Relaxed structures: amorphous Ta62Ba38 oxide

A learned potential made each cell by melting and quenching, and DFT then relaxed it at 0 K.

A cell of the glass, with its volume free (Ba13O68Ta22), relaxed in r2SCAN+rVV10:
103
Lattice="11.7862 0 0 0 11.7862 0 0 0 11.7862" pbc="T T T"
O 2.467 8.195 0.043
O 6.717 11.001 0.008
O 6.752 4.754 0.118
O 0.118 10.83 0.257
O 9.527 0.789 0.868
Ta 8.302 10.994 0.993
O 4.978 9.024 1.091
O 8.878 9.253 1.075
O 4.691 0.16 1.346
O 10.297 6.066 1.312
Ba 11.546 8.376 1.422
Ba 2.012 0.003 1.622
Ta 4.909 1.921 1.71
O 4.815 4.374 1.731
O 2.753 6.372 1.657
O 2.969 2.488 1.866
O 6.743 2.453 1.958
Ta 3.575 8.147 2.042
Ta 2.699 4.379 2.074
Ta 6.837 4.46 2.293
O 7.513 6.348 2.325
O 8.742 4.073 2.447
O 0.929 4.402 2.649
O 2.357 9.346 2.64
O 7.782 11.303 2.713
Ta 9.409 6.048 2.924
O 11.675 0.397 3.367
Ba 9.339 1.627 3.383
O 9.83 7.798 3.362
O 4.502 7.822 3.624
O 4.665 1.981 3.73
O 0.995 7.075 3.949
Ba 7.418 8.918 3.885
O 6.29 4.402 4.006
O 2.982 4.784 3.961
O 10.86 5.166 4.117
O 2.57 0.104 4.234
Ta 1.127 5.391 4.485
O 8.599 5.84 4.887
Ta 0.695 0.19 4.983
Ta 3.468 1.602 5.116
O 9.301 10.025 5.142
O 8.17 0.612 5.47
Ba 3.239 9.387 5.495
O 0.808 10.202 5.472
Ba 5.014 5.983 5.628
O 1.602 1.858 5.726
Ba 10.944 8.209 5.706
Ba 6.735 2.545 5.802
O 9.398 3.174 5.888
Ta 9.871 4.905 5.865
O 4.469 0.42 6.105
O 2.245 6.139 6.139
O 10.977 0.647 6.191
O 4.075 3.156 6.27
O 0.122 4.982 6.269
Ta 9.371 11.378 6.398
O 6.885 8.043 6.475
O 6.911 4.702 7.155
O 4.4 7.851 7.493
O 10.301 9.818 7.505
O 9.516 5.837 7.552
O 5.745 10.336 7.657
Ta 1.436 5.721 7.824
O 2.981 10.677 7.872
O 5.522 1.776 8.075
O 2.327 4.039 8.119
O 0.272 7.342 8.085
Ta 6.051 8.403 8.075
Ta 4.506 11.676 8.098
Ta 3.989 2.988 8.193
O 8.58 11.584 8.167
Ba 0.345 2.175 8.287
O 2.999 1.488 8.592
Ta 7.903 5.315 8.565
O 11.742 4.975 8.974
O 6.671 6.678 9.08
O 7.896 9.017 9.136
Ta 9.436 10.008 9.154
O 2.472 6.479 9.309
O 11.238 11.495 9.399
O 8.181 3.743 9.516
O 4.83 4.126 9.507
Ba 1.452 9.631 9.594
Ta 11.002 6.7 9.653
O 5.04 11.754 9.924
Ba 7.198 1.355 10.015
O 10.603 8.611 10.005
O 5.257 9.049 10.105
O 9.287 6.133 10.156
O 9.116 11.169 10.736
O 11.464 2.023 10.942
O 0.444 6.567 11.094
Ta 10.862 0.279 11.171
Ta 2.542 6.457 11.217
O 4.501 6.356 11.271
Ta 4.843 10.373 11.346
O 3.042 10.71 11.293
Ta 4.959 4.463 11.392
Ba 7.18 7.575 11.521
O 4.945 2.515 11.645
Ba 9.836 3.974 11.696
O 2.798 4.514 11.775

A cell of the glass, with its volume free (Ba13O68Ta22), relaxed in r2SCAN+rVV10:
103
Lattice="11.8849 0 0 0 11.8849 0 0 0 11.8849" pbc="T T T"
Ba 2.509 3.299 0.239
O 7.94 6.218 0.165
Ta 10.923 2.311 0.263
O 10.561 7.718 0.325
O 1.495 7.783 0.325
O 6.694 9.205 0.435
O 3.854 6.023 0.546
O 5.358 11.726 0.544
O 2.266 11.832 0.564
O 10.98 0.567 0.728
O 9.114 10.243 0.663
O 5.236 2.525 0.823
Ta 8.311 4.393 0.785
O 9.229 2.719 1.182
O 0.185 3.359 1.299
Ta 5.4 9.91 1.533
Ba 0.109 5.993 1.68
O 4.203 8.359 2.03
Ta 5.076 1.16 2.112
Ba 8.361 7.951 2.175
O 3.145 1.693 2.331
O 1.928 9.889 2.289
O 7.306 4.647 2.389
Ta 2.234 0.004 2.515
O 9.691 5.264 2.478
O 4.247 11.267 2.597
O 6.841 0.811 2.767
Ba 4.984 5.834 2.793
Ba 9.621 11.816 2.763
O 10.546 8.784 3.031
O 0.502 0.246 3.113
O 6.335 9.64 3.239
O 2.348 6.915 3.41
Ta 2.769 8.748 3.519
O 5.059 2.33 3.839
Ta 8.867 4.475 3.971
O 8.04 2.801 4.134
O 2.614 11.566 4.474
O 3.273 4.644 4.555
Ta 6.973 1.274 4.72
O 0.049 6.781 4.651
Ta 11.331 8.708 4.671
O 4.145 8.966 4.745
O 1.356 9.187 4.837
O 8.247 5.854 5.025
O 11.098 10.712 4.952
O 5.689 11.697 4.97
O 10.316 3.889 5.141
Ta 1.742 5.805 5.108
O 8.398 0.273 5.187
Ta 0.885 11.629 5.231
O 5.831 4.943 5.264
Ta 5.807 9.859 5.33
Ta 4.703 3.415 5.37
O 0.641 1.601 5.469
O 6.534 7.975 5.588
O 0.864 4.488 6.068
O 10.188 8.55 6.098
O 6.233 2.379 6.171
Ta 11.415 2.847 6.451
Ta 6.545 6.295 6.461
O 2.33 6.811 6.469
O 3.664 3.079 6.821
O 7.151 10.213 6.775
O 4.671 10.217 6.927
O 10.156 1.615 6.958
Ba 10.252 6.222 6.991
O 1.217 11.131 6.979
Ba 9.669 10.89 7.282
O 5.069 6.282 7.52
O 7.741 5.73 7.794
Ba 3.113 0.858 7.881
Ba 2.64 8.996 7.935
O 0.916 2.454 8.001
O 10.759 3.954 7.987
Ba 8.274 2.952 8.305
Ba 2.883 5.078 8.394
Ta 6.067 10.249 8.429
O 5.9 8.56 8.913
O 6.383 1.709 9.377
O 10.731 6.672 9.432
O 4.696 11.121 9.434
Ta 0.002 3.225 9.487
O 7.521 10.883 9.568
O 10.136 10.175 9.944
O 4.659 4.023 10.001
O 3.377 7.417 10.03
O 2.149 10.816 9.971
O 1.034 4.602 10.116
Ba 6.099 6.352 10.089
O 10.171 2.681 10.313
O 8.384 8.028 10.323
O 3.861 1.433 10.646
Ta 5.541 2.59 10.708
O 0.652 2.034 10.845
Ta 8.566 9.851 10.819
Ta 9.729 6.706 10.947
Ta 3.533 11.399 11.022
O 7.151 3.696 11.281
O 10.032 4.931 11.707
Ta 3.256 7.71 11.85
O 3.985 9.625 11.835
Ba 0.084 10.133 11.828
